Relaxed structures from a DFT study of Ca on Mo's site at the top of the slip by 1/2[1-11] on (110) in Mo (Im-3m)

They can include metastable forms and reference structures, such as a clean host or a free molecule. Learned potentials proposed many of the starting structures, and made any amorphous part.

A guest at one site (CaMo119), relaxed in r2SCAN with the slip held:
120
Lattice="7.2765 -5.1453 0 1.8191 10.2905 0 0.4548 -1.2863 22.4573" pbc="T T T"
Mo 5.458 -3.86 1.02
Mo 1.818 -1.285 1.02
Mo 4.548 -1.287 1.021
Mo 7.278 -1.286 1.019
Mo 0.909 1.286 1.022
Mo 3.639 1.287 1.021
Mo 6.367 1.285 1.025
Mo 2.727 3.859 1.019
Mo 5.457 3.86 1.016
Mo 8.185 3.858 1.019
Mo 1.82 6.432 1.016
Mo 4.547 6.431 1.025
Mo 7.279 -5.145 3.247
Mo 3.639 -2.571 3.239
Mo 6.366 -2.573 3.243
Mo 2.729 0 3.243
Mo 5.458 0 3.239
Mo 8.19 -0.003 3.248
Mo 1.817 2.573 3.246
Mo 4.542 2.575 3.246
Mo 7.275 2.573 3.237
Mo 3.641 5.146 3.239
Mo 6.372 5.142 3.248
Mo 2.724 7.72 3.248
Mo 5.456 -3.856 5.462
Mo 1.83 -1.29 5.463
Mo 4.548 -1.287 5.47
Mo 7.267 -1.283 5.463
Mo 0.909 1.287 5.466
Mo 3.64 1.284 5.461
Mo 6.365 1.293 5.461
Mo 2.719 3.852 5.48
Mo 5.458 3.859 5.474
Mo 8.195 3.865 5.48
Mo 1.819 6.432 5.465
Mo 4.548 6.425 5.462
Mo 7.267 -5.178 7.658
Mo 3.658 -2.58 7.663
Mo 6.371 -2.58 7.697
Mo 2.725 0.009 7.694
Mo 5.439 0.007 7.662
Mo 8.171 0.012 7.683
Mo 1.828 2.604 7.66
Mo 4.543 2.577 7.685
Mo 7.275 2.557 7.681
Mo 6.371 5.142 7.684
Mo 3.639 5.16 7.681
Mo 2.744 7.705 7.684
Mo 1.862 -1.456 9.893
Mo 4.549 -1.283 9.889
Mo 7.234 -1.119 9.895
Mo 6.345 1.311 9.905
Mo 8.172 3.804 9.907
Mo 2.738 3.914 9.908
Mo 5.457 3.859 9.897
Mo 1.819 6.43 9.944
Mo 4.57 6.409 9.906
Mo 5.353 -3.868 9.984
Mo 3.744 1.296 9.978
Ca 0.912 1.283 10.056
Mo 5.92 -1.321 12.334
Mo 3.172 -1.249 12.331
Mo 4.101 3.85 12.338
Mo 6.817 3.864 12.341
Mo 5.038 1.29 12.396
Mo 7.724 1.26 12.358
Mo 1.387 3.855 12.353
Mo 5.879 6.424 12.395
Mo 3.192 6.455 12.356
Mo 2.248 9.009 12.353
Mo 6.769 -3.852 12.481
Mo 2.325 1.287 12.481
Mo 4.984 -2.555 14.596
Mo 7.72 -2.561 14.608
Mo 1.375 -0.011 14.608
Mo 4.111 -0.016 14.594
Mo 6.832 -0.009 14.588
Mo 3.181 2.575 14.59
Mo 5.917 2.578 14.586
Mo 8.638 2.576 14.575
Mo 2.278 5.14 14.575
Mo 4.997 5.14 14.587
Mo 7.734 5.142 14.59
Mo 4.083 7.727 14.586
Mo 6.817 -3.856 16.809
Mo 3.183 -1.286 16.815
Mo 5.911 -1.286 16.814
Mo 2.277 1.285 16.807
Mo 5.003 1.286 16.804
Mo 7.733 1.284 16.8
Mo 1.37 3.858 16.809
Mo 4.095 3.861 16.808
Mo 6.822 3.856 16.808
Mo 3.182 6.434 16.801
Mo 5.911 6.431 16.802
Mo 2.269 9.005 16.807
Mo 5.002 -2.574 19.034
Mo 7.734 -2.572 19.032
Mo 1.362 -0.001 19.033
Mo 4.092 0.001 19.033
Mo 6.822 0.001 19.03
Mo 3.186 2.574 19.035
Mo 5.915 2.572 19.029
Mo 8.643 2.57 19.032
Mo 2.273 5.147 19.031
Mo 5 5.145 19.03
Mo 7.729 5.146 19.032
Mo 4.092 7.716 19.029
Mo 6.821 -3.859 21.255
Mo 3.182 -1.287 21.255
Mo 5.913 -1.285 21.253
Mo 2.275 1.287 21.254
Mo 5.005 1.285 21.257
Mo 7.731 1.288 21.252
Mo 1.363 3.859 21.254
Mo 4.094 3.858 21.251
Mo 6.82 3.858 21.253
Mo 3.185 6.43 21.256
Mo 5.911 6.432 21.255
Mo 2.274 9.006 21.251

A guest at one site (CaMo119), relaxed in r2SCAN with the slip held:
120
Lattice="7.2765 -5.1453 0 1.8191 10.2905 0 0.4548 -1.2863 22.4573" pbc="T T T"
Mo 5.456 -3.859 1.016
Mo 1.821 -1.286 1.015
Mo 4.547 -1.288 1.012
Mo 7.282 -1.29 1.021
Mo 0.91 1.286 1.019
Mo 3.635 1.291 1.021
Mo 6.366 1.283 1.012
Mo 2.729 3.862 1.011
Mo 5.462 3.855 1.02
Mo 8.185 3.859 1.019
Mo 1.814 6.436 1.021
Mo 4.547 6.433 1.012
Mo 7.277 -5.145 3.236
Mo 3.638 -2.572 3.24
Mo 6.361 -2.568 3.232
Mo 2.736 -0.006 3.23
Mo 5.462 0.003 3.238
Mo 8.186 0 3.248
Mo 4.547 2.573 3.247
Mo 3.636 5.142 3.238
Mo 6.359 5.15 3.231
Mo 2.735 7.713 3.232
Mo 1.817 2.566 3.258
Mo 7.28 2.58 3.257
Mo 0.937 1.322 5.412
Mo 8.159 3.823 5.414
Mo 5.452 -3.854 5.467
Mo 1.825 -1.291 5.467
Mo 4.547 -1.291 5.451
Mo 7.272 -1.278 5.47
Mo 3.651 1.281 5.47
Mo 6.357 1.271 5.471
Mo 2.739 3.874 5.471
Mo 5.444 3.864 5.47
Mo 1.824 6.423 5.471
Mo 4.548 6.437 5.452
Ca 7.277 -5.145 7.732
Mo 3.638 -2.573 7.705
Mo 6.337 -2.502 7.706
Mo 2.807 -0.004 7.701
Mo 5.453 -0.017 7.695
Mo 8.186 -0.001 7.697
Mo 1.836 2.593 7.691
Mo 4.548 2.573 7.692
Mo 7.26 2.552 7.69
Mo 3.643 5.161 7.698
Mo 6.29 5.15 7.701
Mo 2.757 7.647 7.707
Mo 7.285 -1.291 9.918
Mo 3.659 1.272 9.912
Mo 6.348 1.283 9.911
Mo 2.747 3.867 9.914
Mo 5.435 3.87 9.915
Mo 1.808 6.437 9.918
Mo 5.444 -3.846 9.953
Mo 1.833 -1.304 9.953
Mo 4.555 -1.299 9.961
Mo 0.953 1.324 10.045
Mo 8.145 3.826 10.046
Mo 4.544 6.443 9.961
Mo 4.997 1.279 12.34
Mo 7.744 1.287 12.339
Mo 1.352 3.857 12.338
Mo 4.1 3.866 12.345
Mo 6.802 -3.875 12.406
Mo 3.172 -1.286 12.379
Mo 5.905 -1.271 12.367
Mo 2.269 1.31 12.377
Mo 6.828 3.834 12.378
Mo 3.189 6.418 12.364
Mo 5.925 6.433 12.384
Mo 2.29 9.02 12.411
Mo 5 -2.572 14.591
Mo 7.728 -2.571 14.587
Mo 1.366 -0.002 14.596
Mo 4.091 0.001 14.581
Mo 6.822 0.001 14.574
Mo 3.183 2.574 14.574
Mo 5.913 2.57 14.576
Mo 8.645 2.571 14.585
Mo 2.273 5.144 14.576
Mo 5.003 5.144 14.579
Mo 7.73 5.148 14.6
Mo 4.096 7.717 14.593
Mo 6.821 -3.859 16.805
Mo 3.183 -1.286 16.804
Mo 5.912 -1.283 16.802
Mo 2.276 1.29 16.804
Mo 5.003 1.287 16.798
Mo 7.731 1.285 16.801
Mo 1.365 3.859 16.798
Mo 4.094 3.859 16.8
Mo 6.819 3.855 16.8
Mo 3.184 6.428 16.799
Mo 5.911 6.433 16.807
Mo 2.275 9.004 16.808
Mo 5.003 -2.572 19.027
Mo 7.732 -2.569 19.03
Mo 1.364 -0.001 19.028
Mo 4.095 0.002 19.029
Mo 6.822 0 19.023
Mo 3.183 2.572 19.024
Mo 5.912 2.573 19.028
Mo 8.639 2.571 19.026
Mo 2.275 5.144 19.028
Mo 5.001 5.143 19.025
Mo 7.732 5.146 19.029
Mo 4.093 7.718 19.029
Mo 6.823 -3.86 21.249
Mo 3.183 -1.287 21.25
Mo 2.275 1.287 21.248
Mo 5.002 1.285 21.244
Mo 7.732 1.287 21.248
Mo 1.364 3.858 21.243
Mo 6.82 3.858 21.249
Mo 3.181 6.431 21.249
Mo 5.913 -1.285 21.254
Mo 4.093 3.859 21.254
Mo 5.913 6.433 21.251
Mo 2.274 9.006 21.25

A guest at one site (CaMo119), relaxed in r2SCAN with the slip held:
120
Lattice="7.2765 -5.1453 0 1.8191 10.2905 0 0.4548 -1.2863 22.4573" pbc="T T T"
Mo 5.449 -3.854 1.003
Mo 1.827 -1.291 1.004
Mo 4.547 -1.286 1.012
Mo 7.268 -1.281 1.004
Mo 0.91 1.286 1.008
Mo 3.646 1.281 1.004
Mo 6.371 1.29 1.013
Mo 2.725 3.852 1.03
Mo 5.457 3.859 1.021
Mo 8.19 3.866 1.03
Mo 1.819 6.432 1.023
Mo 4.545 6.427 1.013
Mo 7.249 -5.182 3.184
Mo 3.639 -2.569 3.224
Mo 6.363 -2.569 3.235
Mo 2.733 -0.004 3.236
Mo 5.457 -0.003 3.224
Mo 8.182 0.009 3.249
Mo 1.845 2.61 3.184
Mo 4.558 2.57 3.246
Mo 7.264 2.557 3.249
Mo 6.357 5.147 3.247
Mo 3.651 5.161 3.248
Mo 2.734 7.709 3.248
Mo 5.376 -3.851 5.481
Mo 1.851 -1.357 5.485
Mo 4.549 -1.287 5.484
Mo 7.244 -1.215 5.487
Ca 0.909 1.287 5.492
Mo 3.72 1.277 5.48
Mo 6.358 1.272 5.48
Mo 8.17 3.837 5.48
Mo 2.747 3.881 5.48
Mo 5.457 3.859 5.482
Mo 1.819 6.432 5.48
Mo 4.557 6.446 5.48
Mo 3.635 -2.569 7.739
Mo 6.359 -2.57 7.732
Mo 2.737 -0.003 7.731
Mo 5.459 -0.003 7.738
Mo 8.179 0.007 7.707
Mo 4.565 2.567 7.709
Mo 7.267 2.558 7.705
Mo 3.648 5.159 7.705
Mo 6.35 5.151 7.708
Mo 2.736 7.709 7.707
Mo 7.246 -5.175 7.785
Mo 1.85 2.601 7.786
Mo 4.549 -1.289 9.941
Mo 6.379 1.285 9.94
Mo 2.725 3.853 9.896
Mo 5.456 3.86 9.916
Mo 8.189 3.865 9.895
Mo 1.819 6.433 9.922
Mo 4.535 6.432 9.939
Mo 5.438 -3.848 9.966
Mo 1.822 -1.281 9.953
Mo 7.274 -1.288 9.952
Mo 0.909 1.285 9.962
Mo 3.658 1.275 9.965
Mo 4.093 3.847 12.341
Mo 1.366 3.865 12.347
Mo 6.824 3.869 12.343
Mo 2.272 9 12.347
Mo 6.822 -3.856 12.381
Mo 3.189 -1.281 12.375
Mo 5.904 -1.291 12.372
Mo 2.274 1.285 12.374
Mo 5.006 1.293 12.377
Mo 7.728 1.285 12.359
Mo 3.185 6.432 12.359
Mo 5.909 6.424 12.376
Mo 5.002 -2.571 14.585
Mo 7.734 -2.573 14.579
Mo 1.363 -0.001 14.583
Mo 4.092 -0.001 14.583
Mo 6.826 -0.004 14.58
Mo 3.181 2.576 14.58
Mo 5.912 2.573 14.574
Mo 8.637 2.573 14.575
Mo 2.277 5.144 14.573
Mo 5.004 5.145 14.576
Mo 7.734 5.142 14.576
Mo 4.089 7.722 14.576
Mo 6.822 -3.859 16.797
Mo 3.183 -1.287 16.799
Mo 5.913 -1.286 16.796
Mo 2.274 1.286 16.797
Mo 5.005 1.287 16.798
Mo 7.732 1.288 16.792
Mo 1.365 3.861 16.799
Mo 4.092 3.857 16.793
Mo 6.821 3.86 16.798
Mo 3.184 6.43 16.797
Mo 5.91 6.43 16.794
Mo 2.273 9.004 16.795
Mo 5.003 -2.573 19.024
Mo 7.733 -2.572 19.022
Mo 1.364 0 19.022
Mo 4.094 0 19.022
Mo 6.823 0.001 19.027
Mo 3.185 2.573 19.022
Mo 5.912 2.573 19.016
Mo 8.641 2.572 19.021
Mo 2.273 5.146 19.016
Mo 5.001 5.145 19.026
Mo 7.731 5.144 19.021
Mo 4.091 7.717 19.022
Mo 6.822 -3.859 21.245
Mo 3.184 -1.286 21.243
Mo 5.912 -1.288 21.24
Mo 2.273 1.286 21.249
Mo 4.999 1.29 21.25
Mo 7.73 1.284 21.24
Mo 1.37 3.857 21.25
Mo 4.094 3.861 21.241
Mo 6.826 3.856 21.249
Mo 5.912 6.433 21.239
Mo 2.273 9.004 21.249
Mo 3.18 6.435 21.25

A guest at one site (CaMo119), relaxed in r2SCAN with the slip held:
120
Lattice="7.2765 -5.1453 0 1.8191 10.2905 0 0.4548 -1.2863 22.4573" pbc="T T T"
Mo 5.451 -3.854 1.006
Mo 1.825 -1.291 1.006
Mo 4.546 -1.29 0.995
Mo 7.271 -1.277 1.02
Mo 0.936 1.324 0.954
Mo 3.648 1.284 1.019
Mo 6.354 1.271 1.02
Mo 8.161 3.822 0.955
Mo 2.741 3.875 1.02
Mo 5.448 3.86 1.019
Mo 1.824 6.422 1.02
Mo 4.549 6.435 0.995
Ca 7.276 -5.145 3.256
Mo 3.638 -2.573 3.253
Mo 6.336 -2.5 3.254
Mo 2.807 -0.007 3.251
Mo 5.446 -0.013 3.254
Mo 8.186 0 3.253
Mo 1.835 2.594 3.254
Mo 4.548 2.573 3.255
Mo 7.26 2.55 3.254
Mo 3.649 5.158 3.254
Mo 6.289 5.154 3.25
Mo 2.761 7.646 3.254
Mo 5.45 -3.854 5.503
Mo 1.826 -1.29 5.503
Mo 4.547 -1.29 5.513
Mo 7.27 -1.277 5.488
Mo 3.648 1.285 5.489
Mo 6.355 1.27 5.488
Mo 2.74 3.875 5.487
Mo 5.448 3.86 5.489
Mo 1.825 6.422 5.488
Mo 4.549 6.435 5.513
Mo 0.938 1.325 5.553
Mo 8.157 3.821 5.552
Mo 7.277 -5.145 7.723
Mo 3.638 -2.573 7.723
Mo 6.361 -2.566 7.729
Mo 2.738 -0.008 7.728
Mo 5.458 0.004 7.718
Mo 8.186 0 7.708
Mo 1.815 2.568 7.699
Mo 4.548 2.573 7.709
Mo 7.281 2.577 7.698
Mo 3.636 5.142 7.717
Mo 6.357 5.153 7.728
Mo 2.735 7.711 7.727
Mo 5.457 -3.857 9.935
Mo 1.818 -1.289 9.935
Mo 4.551 -1.289 9.944
Mo 7.283 -1.288 9.925
Mo 0.911 1.292 9.929
Mo 3.631 1.296 9.928
Mo 6.364 1.286 9.945
Mo 5.466 3.847 9.925
Mo 2.733 3.86 9.944
Mo 8.186 3.855 9.928
Mo 1.812 6.435 9.927
Mo 4.543 6.432 9.944
Mo 6.827 -3.863 12.356
Mo 3.18 -1.29 12.359
Mo 5.917 -1.282 12.358
Mo 2.28 1.283 12.36
Mo 5.004 1.277 12.359
Mo 7.732 1.29 12.367
Mo 1.363 3.853 12.361
Mo 4.092 3.868 12.361
Mo 6.816 3.863 12.353
Mo 3.179 6.427 12.355
Mo 5.915 6.438 12.361
Mo 2.271 9.007 12.358
Mo 5.005 -2.573 14.572
Mo 7.733 -2.572 14.578
Mo 1.365 -0.002 14.573
Mo 4.095 -0.001 14.577
Mo 6.823 -0.001 14.573
Mo 3.184 2.571 14.573
Mo 5.91 2.575 14.579
Mo 8.638 2.573 14.573
Mo 2.274 5.145 14.579
Mo 5.002 5.145 14.571
Mo 7.731 5.147 14.575
Mo 4.091 7.718 14.575
Mo 6.823 -3.859 16.79
Mo 3.184 -1.286 16.791
Mo 5.914 -1.286 16.798
Mo 2.275 1.287 16.792
Mo 5.003 1.285 16.787
Mo 7.732 1.287 16.793
Mo 1.364 3.857 16.787
Mo 4.092 3.86 16.798
Mo 6.821 3.858 16.79
Mo 3.181 6.431 16.79
Mo 5.912 6.433 16.793
Mo 2.273 9.005 16.791
Mo 5.002 -2.574 19.012
Mo 7.736 -2.575 19.024
Mo 1.364 -0.001 19.021
Mo 4.09 0.004 19.023
Mo 6.82 -0.003 19.014
Mo 3.184 2.574 19.014
Mo 5.916 2.57 19.023
Mo 8.64 2.573 19.021
Mo 2.27 5.149 19.023
Mo 5.002 5.145 19.012
Mo 7.731 5.145 19.016
Mo 4.094 7.718 19.016
Mo 6.814 -3.854 21.232
Mo 3.192 -1.291 21.231
Mo 5.916 -1.282 21.242
Mo 4.09 3.855 21.242
Mo 6.813 3.863 21.232
Mo 3.191 6.426 21.231
Mo 5.912 6.432 21.238
Mo 2.274 9.004 21.236
Mo 2.27 1.28 21.259
Mo 5.002 1.286 21.25
Mo 7.736 1.292 21.259
Mo 1.365 3.859 21.251

A guest at one site (CaMo119), relaxed in r2SCAN with the slip held:
120
Lattice="7.2765 -5.1453 0 1.8191 10.2905 0 0.4548 -1.2863 22.4573" pbc="T T T"
Mo 4.548 -1.287 1.025
Mo 7.243 -1.214 1.026
Ca 0.91 1.287 1.024
Mo 3.717 1.279 1.024
Mo 6.356 1.273 1.026
Mo 8.171 3.836 1.026
Mo 2.745 3.882 1.026
Mo 5.457 3.859 1.025
Mo 1.819 6.432 1.024
Mo 4.559 6.445 1.025
Mo 7.197 6.437 1.025
Mo 3.67 8.933 1.025
Mo 7.248 -5.183 3.323
Mo 3.64 -2.569 3.283
Mo 6.361 -2.567 3.273
Mo 2.735 -0.005 3.273
Mo 5.456 -0.003 3.282
Mo 8.18 0.01 3.259
Mo 1.847 2.611 3.322
Mo 4.557 2.571 3.26
Mo 7.265 2.556 3.258
Mo 6.358 5.147 3.26
Mo 3.65 5.162 3.257
Mo 2.734 7.708 3.259
Mo 5.45 -3.853 5.506
Mo 1.826 -1.292 5.505
Mo 4.548 -1.287 5.5
Mo 7.27 -1.28 5.505
Mo 0.909 1.286 5.501
Mo 3.646 1.281 5.505
Mo 6.369 1.291 5.496
Mo 2.723 3.853 5.478
Mo 5.458 3.859 5.486
Mo 8.192 3.865 5.478
Mo 1.819 6.431 5.486
Mo 4.545 6.426 5.495
Mo 7.277 -5.146 7.711
Mo 3.637 -2.571 7.719
Mo 6.367 -2.573 7.716
Mo 2.728 0 7.716
Mo 5.457 0 7.72
Mo 8.191 -0.004 7.709
Mo 1.82 2.573 7.712
Mo 4.542 2.578 7.708
Mo 7.276 2.571 7.719
Mo 3.64 5.148 7.72
Mo 6.373 5.139 7.708
Mo 2.725 7.72 7.708
Mo 5.457 -3.858 9.927
Mo 1.818 -1.287 9.931
Mo 4.547 -1.287 9.927
Mo 7.279 -1.281 9.931
Mo 0.906 1.285 9.931
Mo 3.639 1.291 9.931
Mo 6.365 1.289 9.918
Mo 2.728 3.855 9.935
Mo 5.461 3.86 9.94
Mo 8.185 3.856 9.933
Mo 1.82 6.435 9.94
Mo 4.551 6.423 9.92
Mo 5.909 6.429 12.347
Mo 6.822 -3.86 12.353
Mo 3.184 -1.286 12.355
Mo 5.913 -1.288 12.351
Mo 2.276 1.287 12.354
Mo 5.006 1.287 12.354
Mo 7.733 1.282 12.352
Mo 1.362 3.858 12.361
Mo 4.09 3.861 12.356
Mo 6.822 3.86 12.364
Mo 3.183 6.434 12.36
Mo 2.273 9.007 12.355
Mo 5.003 -2.573 14.571
Mo 7.732 -2.573 14.57
Mo 1.364 0 14.57
Mo 4.094 0.001 14.568
Mo 6.821 0.001 14.575
Mo 3.183 2.572 14.57
Mo 5.912 2.572 14.565
Mo 8.641 2.572 14.572
Mo 2.274 5.146 14.565
Mo 5.002 5.145 14.577
Mo 7.731 5.144 14.568
Mo 4.093 7.718 14.569
Mo 6.821 -3.859 16.787
Mo 3.185 -1.286 16.786
Mo 5.912 -1.287 16.782
Mo 2.274 1.285 16.79
Mo 4.999 1.29 16.792
Mo 7.73 1.284 16.783
Mo 1.368 3.856 16.793
Mo 4.094 3.861 16.784
Mo 6.826 3.855 16.793
Mo 3.18 6.434 16.794
Mo 5.912 6.433 16.782
Mo 2.274 9.005 16.791
Mo 5.002 -2.573 19.01
Mo 7.723 -2.567 19.005
Mo 1.365 0 19.008
Mo 4.101 -0.005 19.004
Mo 6.825 0.005 19.015
Mo 3.177 2.567 19.03
Mo 5.912 2.572 19.023
Mo 8.647 2.579 19.031
Mo 2.274 5.145 19.024
Mo 5 5.14 19.015
Mo 7.723 5.151 19.004
Mo 4.101 7.712 19.005
Mo 6.816 -3.853 21.233
Mo 3.19 -1.291 21.233
Mo 5.91 -1.289 21.224
Mo 2.301 1.325 21.183
Mo 5.012 1.286 21.247
Mo 7.719 1.27 21.249
Mo 1.36 3.868 21.249
Mo 4.105 3.875 21.249
Mo 6.813 3.86 21.247
Mo 3.189 6.422 21.248
Mo 5.913 6.435 21.224
Mo 2.246 8.965 21.183
